Relaxed structures from a DFT study of one Kr atom in hydrogenated amorphous carbon (a-C:H) with 36% H (modelled as C96H54)

They can include metastable forms, forms that only their symmetry keeps from distorting, and reference structures, such as a clean host or a free molecule. Many lattices were held, and may come from another functional. Learned potentials proposed many of the starting structures, and made any amorphous part.

A cell of the film with one added Kr (96 C, 54 H and 1 Kr atoms), relaxed in r2SCAN+rVV10:
151
Lattice="10.3738 -0.4074 0.0227 -0.4017 10.5563 0.1752 0.0237 0.1785 10.1646" pbc="T T T"
C 5.741 2.284 0.228
C 5.95 4.825 0.235
C 5.137 7.201 0.181
H 1.19 9.235 0.242
C 3.711 9.286 0.306
C 4.974 3.669 0.38
C 4.937 1.007 0.647
C 3.381 1.363 0.573
H 9.708 6.231 0.667
C 6.174 6.204 0.833
H 7.143 8.881 0.835
C 0.772 2.141 0.863
H 6.615 2.306 0.865
H 10.128 2.111 0.964
H 2.074 6.333 0.952
C 8.744 6.596 1.022
H 2.979 9.641 1.028
H 2.817 0.574 1.083
C 3.145 6.223 1.109
C 4.525 8.301 1.137
C 3.058 2.616 1.275
H 1.232 7.882 1.3
H 0.768 1.178 1.401
C 1.81 3.031 1.476
C 4.079 3.628 1.555
Kr 8.217 3.81 1.668
H 1.07 5.056 1.934
C 6.876 8.931 1.892
C 5.352 0.273 1.997
C 3.293 4.891 1.979
H 7.356 1.063 2.149
C 3.683 7.37 2.07
C 5.391 9.266 2.053
H -0.304 9.593 2.166
C 1.836 4.34 2.254
C 8.588 7.108 2.253
C 1.421 8.335 2.259
H 7.54 9.678 2.33
H 4.716 3.299 2.385
C 6.148 6.448 2.372
H 4.458 0.251 2.642
C 7.19 7.598 2.632
C 6.494 0.878 2.803
H 6.553 5.569 2.892
C 2.594 8.091 2.861
C 0.218 8.957 2.892
C 4.682 6.672 3.046
H 9.486 4.758 3.129
H 5.172 8.973 3.081
C 9.737 7.314 3.181
C 3.97 5.279 3.324
H 6.834 0.072 3.468
H 4.836 4.636 3.515
H 1.35 0.223 3.592
C 6.375 2.034 3.742
H 8.447 2.477 3.684
H 7.188 7.835 3.704
C 1.787 4.155 3.777
H 2.033 3.091 3.959
C -0.117 6.825 4.013
C 7.479 2.673 4.124
C 9.835 5.01 4.114
C 0.606 9.783 4.104
H -0.092 3.411 4.263
C 2.726 8.459 4.284
H 4.529 3.039 4.369
C 2.951 4.894 4.403
C 4.84 7.298 4.391
C 0.459 4.333 4.512
H 0.741 7.117 4.613
C 5.272 2.316 4.714
H -0.269 9.966 4.737
H 8.968 4.899 4.762
H 4.697 1.407 4.926
H 5.744 7.04 4.944
C 1.728 9.181 4.896
C 3.864 7.967 5.035
C 7.393 3.382 5.428
H 7.373 4.48 5.381
H 9.098 2.125 5.567
H 5.547 10.319 5.587
C 3.098 4.663 5.738
H 5.065 5.447 5.785
H 8.853 6.706 5.895
C 6.065 2.82 5.958
C 0.659 4.226 5.99
C 6.683 0.214 6.068
H 3.714 10.389 6.097
C 8.577 2.806 6.25
H 7.701 9.163 6.213
C 1.823 9.529 6.295
C 1.925 4.179 6.544
C 4.398 4.929 6.478
C 4.001 8.323 6.5
H 9.633 0.621 6.59
H 3.792 2.03 6.558
C 7.418 10.15 6.579
H 5.073 8.537 6.657
H -0.238 9.632 6.744
C 6.503 1.534 6.759
C 9.756 3.705 6.832
C 8.592 6.234 6.836
C 3.255 9.638 6.756
C 5.185 3.641 6.962
C 0.773 9.814 7.098
C 8.743 0.449 7.219
H 2.478 1.178 7.31
C 7.932 1.806 7.295
C 4.313 2.467 7.406
C 9.151 4.995 7.371
C 4.065 5.869 7.619
C 3.691 7.28 7.567
H 7.128 7.632 7.647
C 7.694 6.708 7.725
C 5.472 1.555 7.937
H 9.868 1.893 7.874
C 2.093 3.594 7.912
C 10.023 2.93 8.11
C 2.648 0.614 8.225
C 3.358 10.127 8.175
C 5.726 3.868 8.396
C 9.295 -0.142 8.54
C 4.993 0.268 8.512
C 3.361 2.966 8.505
C 1.011 10.31 8.512
C 1.002 3.188 8.595
C 8.688 4.79 8.629
H 8.973 9.326 8.564
C 7.743 2.313 8.727
C 3.375 7.665 8.83
C 6.23 2.514 8.921
C 4.024 5.451 8.908
C 8.875 3.352 9.032
C 7.643 5.84 8.957
C 0.362 0.611 9.083
C 6.449 4.959 9.139
H 0.919 8.204 9.148
C 4.352 4.018 9.172
C 2.987 9.019 9.215
H 8.547 -0.06 9.335
C 2.734 1.723 9.316
H 7.982 1.494 9.41
C 1.444 9.137 9.387
C 1.176 2.018 9.529
H 5.631 7.842 9.473
C 4.967 0.077 9.833
C 3.841 6.618 9.865
H 7.493 7.74 9.885
H 9.217 3.218 10.035
H -0.128 10.704 10.247
C 7.593 6.722 10.27

A cell of the film with one added Kr (96 C, 54 H and 1 Kr atoms), relaxed in r2SCAN+rVV10:
151
Lattice="10.3738 -0.4074 0.0227 -0.4017 10.5563 0.1752 0.0237 0.1785 10.1646" pbc="T T T"
C 5.808 2.338 0.234
C 6.009 4.841 0.232
C 5.155 7.219 0.167
C 3.759 9.317 0.29
H 1.253 9.35 0.272
C 5.024 3.707 0.377
C 3.45 1.411 0.536
C 5.013 1.033 0.627
H 9.681 6.078 0.662
C 0.864 2.3 0.803
H -0.052 2.87 0.817
C 6.186 6.22 0.815
H 6.675 2.429 0.886
H 2.875 0.621 1.032
H 2.106 6.331 0.958
C 8.724 6.464 1.017
H 7.315 8.934 1.019
H 3.033 9.68 1.013
C 3.179 6.239 1.108
C 4.556 8.311 1.123
C 3.161 2.647 1.273
H 1.251 7.887 1.273
H 0.717 1.374 1.377
C 1.925 3.088 1.438
Kr 8.598 1.025 1.504
C 4.167 3.665 1.572
H 1.14 5.065 1.934
C 5.304 0.232 1.971
C 3.354 4.915 1.986
C 6.903 8.867 2.03
C 3.705 7.387 2.06
C 5.415 9.24 2.057
C 1.914 4.355 2.244
C 8.579 6.973 2.249
H 10.012 9.064 2.22
C 1.419 8.302 2.253
H 4.294 0.088 2.382
H 4.827 3.357 2.39
C 6.148 6.401 2.362
H 7.489 9.538 2.648
C 7.203 7.485 2.675
H 6.515 5.471 2.824
H 9.506 4.474 2.929
C 2.596 8.083 2.857
C 0.187 8.835 2.905
C 4.699 6.686 3.045
H 7.117 0.335 3.126
C 9.748 7.15 3.137
H 5.13 8.959 3.072
C 6.118 0.736 3.159
C 3.991 5.313 3.337
H 8.284 2.684 3.463
H 4.852 4.674 3.553
H 1.169 0.122 3.678
C 6.237 2.087 3.773
C 1.849 4.129 3.759
H 7.237 7.651 3.759
H 2.174 3.084 3.919
C 9.831 4.786 3.932
C -0.084 6.595 3.866
H 5.659 0.161 3.965
C 7.358 2.791 4.011
C 0.517 9.642 4.151
H 0.037 3.219 4.281
C 2.707 8.429 4.292
C 2.963 4.934 4.398
H 0.812 6.823 4.443
C 4.859 7.329 4.385
H 4.489 3.195 4.46
C 0.489 4.209 4.463
H 8.94 4.714 4.551
C 5.203 2.436 4.78
H 10.005 9.319 4.813
H 5.765 7.09 4.942
C 1.69 9.112 4.921
H 4.6 1.554 5.012
C 3.87 7.981 5.031
C 7.352 3.478 5.363
H 7.328 4.577 5.35
H 9.059 2.212 5.476
C 3.104 4.718 5.733
H 5.07 5.506 5.787
H 8.777 6.731 5.799
H 5.512 10.301 5.774
C 6.061 2.904 5.963
C 0.661 4.252 5.961
C 6.695 0.267 6.124
H 3.686 10.408 6.057
C 8.566 2.889 6.181
H 7.732 9.238 6.258
C 1.816 9.517 6.306
H 9.687 0.752 6.547
C 1.927 4.239 6.526
C 4.405 4.985 6.48
C 4.007 8.348 6.494
H 3.804 2.094 6.572
C 7.463 10.243 6.578
H 5.079 8.558 6.652
C 3.255 9.661 6.74
C 6.52 1.613 6.754
C 9.749 3.766 6.808
C 8.536 6.288 6.761
H -0.234 9.638 6.791
C 5.199 3.707 6.97
C 0.783 9.833 7.12
C 8.796 0.569 7.172
C 7.954 1.914 7.247
H 2.502 1.219 7.279
C 9.126 5.068 7.313
C 4.331 2.531 7.409
C 4.078 5.913 7.623
C 3.693 7.316 7.569
H 7.081 7.701 7.574
C 7.649 6.78 7.66
C 5.495 1.618 7.935
C 2.11 3.672 7.895
H 9.831 1.994 7.963
C 10.022 3.033 8.149
C 2.677 0.668 8.201
C 3.38 10.171 8.155
C 5.739 3.922 8.392
C 9.335 -0.042 8.493
C 5.024 0.312 8.487
C 3.381 3.03 8.493
H 9.009 9.43 8.497
C 1.039 10.371 8.516
C 1.023 3.266 8.579
C 8.666 4.894 8.573
C 7.766 2.42 8.685
C 3.377 7.704 8.831
C 6.262 2.575 8.915
C 4.047 5.494 8.911
C 7.623 5.927 8.906
C 0.394 0.693 9.073
C 8.847 3.496 9.06
C 6.469 5.003 9.12
C 4.376 4.065 9.178
H 0.925 8.29 9.221
C 3.011 9.067 9.21
H 8.565 0.02 9.267
H 8.045 1.587 9.318
C 2.776 1.788 9.284
C 1.475 9.219 9.417
C 1.23 2.097 9.502
H 5.651 7.861 9.46
C 5.023 0.106 9.807
C 3.857 6.651 9.862
H 7.55 7.793 9.942
H 0.285 0.239 10.064
H 9.045 3.456 10.133
C 7.596 6.744 10.255

A cell of the film with one added Kr (96 C, 54 H and 1 Kr atoms), relaxed in r2SCAN+rVV10:
151
Lattice="10.5787 -0.1327 0.0461 -0.1333 10.3757 0.0288 0.0463 0.0286 10.0844" pbc="T T T"
C 0.397 3.865 0.124
C 8.764 4.685 0.084
C 3.674 1.172 0.182
C 4.025 6.947 0.174
H 6.413 7.843 0.316
H 5.597 3.56 0.437
H 4.93 6.366 0.374
C 10.251 1.012 0.493
C 2.92 3.52 0.518
C 1.513 6.795 0.46
C 8.551 9.331 0.525
C 8.024 2.482 0.638
C 1.479 3.02 0.649
C 2.826 6.042 0.625
C 0.03 6.366 0.627
H 5.639 0.604 0.762
C 1.255 1.674 0.777
C 7.664 3.943 0.824
C 10.122 4.794 0.81
C 2.524 0.867 0.927
H 7.166 1.852 0.894
C 4.075 8.302 0.907
C 2.643 8.818 0.919
C 9.655 10.014 0.946
H 8.388 8.391 1.049
H 0.649 8.561 1.051
C 9.27 1.923 1.357
C 1.508 7.974 1.381
H 4.493 4.492 1.646
H 3.01 5.781 1.648
H 10.211 6.708 1.579
H 9.84 2.714 1.83
H 10.163 9.624 1.823
C 2.44 10.032 1.756
H 4.45 2.769 1.87
C 3.819 3.662 1.864
H 7.506 4.296 1.851
H 9.995 4.588 1.883
H 4.562 8.27 1.887
H 8.922 1.306 2.193
H 9.05 8.388 2.667
H 1.205 5.436 2.823
C 1.267 7.689 2.878
H 0.205 7.81 3.066
C 2.265 9.919 3.1
C 1.714 6.328 3.177
C 3.441 3.807 3.333
H 6.561 7.95 3.276
H 7.361 6.386 3.372
H 2.249 0.463 3.638
Kr 6.115 0.995 3.621
C 8.676 8.093 3.631
C 2.902 6.279 3.776
C 7.361 7.403 3.798
H 3.528 2.87 3.889
H 4.203 8.052 3.907
C 2.043 8.593 3.858
C 3.386 4.912 4.105
C 3.267 7.687 4.35
H 9.534 5.443 4.391
H 9.84 2.864 4.46
H 5.179 6.072 4.565
H 8.126 3.168 4.705
C 9.263 8.4 4.789
C 9.123 3.341 5.144
H 5.604 8.874 5.081
C 10.385 9.305 5.11
C 1.222 8.908 5.198
C 9.355 4.837 5.279
H 1.532 5.399 5.322
C 7.163 7.391 5.329
H 0.583 6.876 5.436
C 3.599 4.977 5.597
C 4.902 5.889 5.609
H 7.098 6.359 5.66
C 10.117 0.024 5.806
C 5.964 8.189 5.858
H 5.692 5.26 6.001
C 3.466 7.784 5.951
C 8.425 7.975 5.954
C 2.116 9.816 5.989
H 4.557 3.032 6.053
C 2.261 5.509 6.114
C 1.009 7.594 6.138
C 0.516 1.147 6.189
C 1.82 0.773 6.274
C 4.855 7.235 6.333
C 8.756 0.12 6.377
C 3.259 9.208 6.406
H 5.624 0.497 6.514
H 0.802 3.248 6.466
C 3.973 3.851 6.466
C 9.221 5.354 6.515
H 2.548 1.498 6.636
C 9.227 2.777 6.579
H 6.769 3.841 6.589
C 2.353 6.928 6.637
C 7.919 9.325 6.619
H 7.352 1.677 6.759
C 0.101 2.474 6.809
H 1.864 4.881 6.911
C 9.181 6.909 6.892
C 8.397 1.486 6.993
C 6.468 9.038 7.084
H 5.761 2.258 7.171
C -0.064 7.773 7.217
H 10.247 8.702 7.319
C 8.759 4.12 7.43
C 5.474 10.206 7.414
C 7.231 4.159 7.528
C 4.007 9.758 7.574
H 6.94 5.197 7.694
H 3.626 0.316 7.811
C 3.806 3.982 7.808
H 8.616 6.889 7.812
C 5.198 7.065 7.873
H 5.481 6.025 8.037
C 2.758 6.667 8.187
C 6.37 8.008 8.246
C 5.683 2.245 8.256
C 0.303 2.296 8.314
H 7.276 7.415 8.262
H 1.351 2.042 8.489
H 10.309 0.079 8.615
C 8.504 1.343 8.575
C 4.356 2.875 8.617
C 3.093 5.087 8.554
C 0.358 7.406 8.585
C 5.929 0.756 8.673
C 6.808 3.269 8.731
C 4.008 7.356 8.71
C 3.805 8.863 8.807
C 9.113 3.832 8.901
C 7.398 0.426 9.024
C 10.009 1.061 9
C 10.482 3.36 9.108
C 1.731 7.406 9.115
H 1.749 9.684 9.129
C 8.14 2.637 9.197
C 2.4 8.861 9.439
H 9.016 7.108 9.477
C 10.071 6.931 9.573
C 6.278 8.665 9.662
C 3.715 2.531 9.759
H 6.18 5.104 9.805
C 7.442 9.665 9.758
C 2.954 4.868 9.879
H 8.39 5.68 9.928
C 4.813 9.225 9.936
C 5.024 0.371 10.008
C 6.469 4.071 10.019

A cell of the film with one added Kr (96 C, 54 H and 1 Kr atoms), relaxed in r2SCAN+rVV10:
151
Lattice="10.5787 -0.1327 0.0461 -0.1333 10.3757 0.0288 0.0463 0.0286 10.0844" pbc="T T T"
C 0.4 3.848 0.105
C 8.754 4.655 0.116
C 3.678 1.158 0.172
C 4.013 6.933 0.167
H 6.4 7.822 0.319
H 4.921 6.357 0.364
C 10.254 0.989 0.464
C 2.925 3.505 0.499
H 5.619 3.459 0.48
C 1.504 6.774 0.452
C 8.554 9.305 0.511
C 8.023 2.441 0.65
C 1.487 2.995 0.596
C 2.818 6.021 0.612
C 0.024 6.34 0.619
C 1.26 1.649 0.716
H 5.634 0.584 0.774
C 10.128 4.767 0.816
C 2.523 0.85 0.907
H 7.173 1.804 0.912
C 7.665 3.898 0.857
C 4.059 8.285 0.904
C 2.625 8.8 0.911
C 9.663 9.989 0.918
H 8.401 8.363 1.034
H 0.633 8.533 1.049
C 9.283 1.894 1.34
C 1.497 7.952 1.377
H 4.541 4.483 1.541
H 3.004 5.753 1.632
H 10.199 6.689 1.565
C 2.432 10.016 1.746
H 9.845 2.704 1.778
H 4.501 2.761 1.811
C 3.884 3.663 1.828
H 10.179 9.601 1.791
H 7.512 4.238 1.89
H 10.026 4.563 1.892
H 4.54 8.249 1.886
H 8.964 1.286 2.195
H 9.051 8.399 2.664
H 1.252 5.422 2.797
C 1.268 7.668 2.877
H 0.205 7.768 3.072
C 2.273 9.9 3.092
C 1.745 6.315 3.166
C 3.632 3.854 3.313
H 7.313 6.424 3.341
H 6.552 8.009 3.274
H 2.305 0.437 3.645
C 8.669 8.099 3.623
Kr 0.979 2.737 3.695
C 2.932 6.287 3.766
C 7.341 7.434 3.784
H 3.813 2.939 3.879
H 4.204 8.075 3.913
C 2.039 8.582 3.854
C 3.475 4.943 4.08
C 3.272 7.693 4.348
H 9.249 2.792 4.364
H 9.329 5.396 4.368
H 5.213 6.097 4.577
C 9.254 8.394 4.785
H 7.726 3.271 5.044
H 5.597 8.901 5.094
C 10.374 9.294 5.111
C 8.818 3.334 5.201
C 1.211 8.897 5.197
C 9.19 4.807 5.275
H 1.569 5.385 5.284
C 7.149 7.404 5.315
H 0.578 6.85 5.421
C 3.644 4.987 5.581
C 4.926 5.909 5.615
H 7.083 6.369 5.632
C 10.097 0.008 5.81
C 3.462 7.784 5.948
C 8.414 7.969 5.947
C 5.956 8.201 5.861
H 4.598 3.037 6.046
H 5.719 5.29 6.016
C 2.094 9.803 6.005
C 2.288 5.496 6.085
C 1.002 7.57 6.125
C 0.483 1.128 6.208
C 1.785 0.753 6.312
C 4.852 7.245 6.336
C 8.737 0.105 6.382
H 0.732 3.25 6.436
C 4.007 3.854 6.45
C 3.244 9.203 6.412
H 5.618 0.487 6.517
C 9.169 5.337 6.514
C 9.144 2.759 6.591
C 2.353 6.913 6.623
C 7.909 9.311 6.624
H 2.513 1.48 6.672
H 6.699 3.906 6.662
H 7.311 1.628 6.79
C 0.041 2.471 6.78
H 1.892 4.855 6.872
C 9.166 6.895 6.881
C 8.36 1.46 7.015
C 6.462 9.03 7.092
H 5.779 2.248 7.18
C 10.506 7.613 7.251
H 10.246 8.677 7.311
C 5.466 10.197 7.42
C 8.72 4.113 7.459
C 7.2 4.176 7.591
C 3.996 9.751 7.578
H 3.619 0.309 7.818
C 3.816 3.973 7.791
H 6.939 5.212 7.809
H 8.603 6.886 7.803
C 5.189 7.063 7.871
H 5.467 6.021 8.029
C 2.751 6.653 8.175
C 6.361 7.997 8.25
C 5.683 2.23 8.262
C 0.268 2.296 8.288
H 7.267 7.402 8.264
H 1.32 2.047 8.438
C 3.094 5.075 8.537
H 10.3 0.072 8.584
C 8.488 1.321 8.583
C 4.356 2.863 8.603
C 0.348 7.376 8.573
C 5.922 0.741 8.682
C 3.997 7.347 8.704
C 6.795 3.25 8.763
C 3.793 8.853 8.807
C 9.092 3.818 8.92
C 7.387 0.406 9.036
C 9.995 1.047 8.982
C 10.462 3.35 9.098
C 1.721 7.387 9.106
H 1.733 9.667 9.122
C 8.128 2.614 9.211
C 2.385 8.845 9.432
H 9.006 7.048 9.455
C 10.063 6.889 9.557
C 3.717 2.516 9.745
C 6.268 8.646 9.667
C 7.434 9.642 9.762
C 2.951 4.852 9.86
H 6.128 5.042 9.88
C 4.802 9.21 9.939
C 5.02 0.356 10.014
H 8.372 5.652 9.983
C 6.46 4.016 10.066

A cell of the film with one added Kr (96 C, 54 H and 1 Kr atoms), relaxed in r2SCAN+rVV10:
151
Lattice="10.5787 -0.1327 0.0461 -0.1333 10.3757 0.0288 0.0463 0.0286 10.0844" pbc="T T T"
C 0.42 3.862 0.124
C 8.787 4.683 0.084
C 3.698 1.169 0.181
C 4.048 6.944 0.172
H 6.437 7.841 0.315
H 5.62 3.557 0.436
H 4.953 6.364 0.371
C 10.275 1.009 0.492
C 2.944 3.517 0.517
C 1.536 6.792 0.46
C 8.575 9.329 0.525
C 8.047 2.479 0.637
C 1.502 3.017 0.648
C 2.849 6.039 0.623
C 0.053 6.363 0.627
H 5.661 0.601 0.765
C 1.279 1.671 0.777
C 7.687 3.94 0.823
C 10.145 4.791 0.81
C 2.548 0.865 0.926
H 7.19 1.848 0.892
C 4.098 8.298 0.906
C 2.666 8.815 0.919
C 9.679 10.011 0.945
H 8.411 8.389 1.048
H 0.672 8.559 1.051
C 9.295 1.922 1.354
C 1.531 7.971 1.381
H 4.517 4.488 1.646
H 3.034 5.779 1.646
H 10.235 6.705 1.578
H 9.865 2.713 1.827
H 10.187 9.622 1.823
C 2.464 10.029 1.756
H 4.474 2.765 1.87
C 3.843 3.659 1.864
H 7.528 4.292 1.851
H 10.019 4.586 1.884
H 4.583 8.261 1.886
H 8.949 1.304 2.192
H 9.075 8.387 2.667
H 1.231 5.433 2.822
C 1.29 7.686 2.878
H 0.228 7.806 3.065
C 2.286 9.916 3.099
C 1.739 6.326 3.175
C 3.465 3.803 3.333
H 6.585 7.957 3.276
H 7.38 6.39 3.368
H 2.27 0.46 3.637
C 8.7 8.093 3.63
Kr 6.242 1.096 3.687
C 2.927 6.277 3.775
C 7.384 7.406 3.797
H 3.552 2.867 3.888
H 4.226 8.052 3.907
C 2.066 8.59 3.858
C 3.411 4.91 4.104
C 3.291 7.685 4.349
H 9.564 5.444 4.392
H 9.86 2.862 4.457
H 5.203 6.071 4.564
H 8.149 3.177 4.707
C 9.286 8.399 4.789
C 9.147 3.342 5.144
H 5.627 8.876 5.08
C 10.408 9.303 5.11
C 1.246 8.906 5.198
C 9.383 4.837 5.28
H 1.556 5.398 5.321
C 7.186 7.392 5.328
H 0.606 6.874 5.436
C 3.623 4.975 5.596
C 4.926 5.888 5.607
H 7.12 6.359 5.658
C 10.141 0.022 5.806
C 5.987 8.19 5.857
H 5.716 5.26 6
C 3.489 7.783 5.95
C 8.449 7.974 5.953
C 2.139 9.814 5.988
H 4.583 3.032 6.053
C 2.284 5.507 6.113
C 1.032 7.592 6.137
C 0.539 1.145 6.188
C 1.844 0.772 6.273
C 4.878 7.234 6.332
C 8.78 0.118 6.377
C 3.283 9.207 6.405
H 5.646 0.495 6.515
H 0.826 3.246 6.466
C 3.998 3.85 6.465
C 9.245 5.353 6.515
H 2.572 1.497 6.634
C 9.251 2.776 6.579
H 6.792 3.84 6.589
C 2.377 6.926 6.636
C 7.942 9.324 6.618
H 7.376 1.676 6.76
C 0.125 2.472 6.808
H 1.887 4.879 6.909
C 9.204 6.909 6.892
C 8.421 1.485 6.992
C 6.491 9.037 7.084
H 5.784 2.255 7.171
C -0.041 7.771 7.217
H 10.271 8.701 7.319
C 8.783 4.119 7.43
C 5.497 10.204 7.414
C 7.254 4.157 7.527
C 4.029 9.757 7.574
H 6.962 5.195 7.694
H 3.649 0.314 7.811
C 3.83 3.98 7.807
H 8.639 6.889 7.812
C 5.221 7.064 7.871
H 5.505 6.024 8.035
C 2.781 6.665 8.186
C 6.393 8.006 8.245
C 5.706 2.243 8.256
C 0.327 2.294 8.313
H 7.299 7.413 8.261
H 1.375 2.04 8.489
H 10.333 0.077 8.614
C 8.528 1.341 8.574
C 4.379 2.873 8.616
C 3.117 5.085 8.553
C 0.381 7.404 8.584
C 5.952 0.754 8.674
C 6.831 3.266 8.73
C 4.031 7.354 8.708
C 3.828 8.861 8.807
C 9.136 3.83 8.901
C 7.421 0.424 9.024
C 10.032 1.059 8.999
C 10.505 3.358 9.107
C 1.754 7.403 9.115
H 1.772 9.682 9.129
C 8.164 2.635 9.196
C 2.423 8.859 9.438
H 9.039 7.106 9.477
C 10.094 6.928 9.572
C 6.301 8.662 9.661
C 3.738 2.528 9.758
H 6.204 5.101 9.805
C 7.466 9.662 9.757
C 2.977 4.865 9.878
H 8.413 5.678 9.929
C 4.836 9.222 9.936
C 5.047 0.368 10.009
C 6.492 4.068 10.018
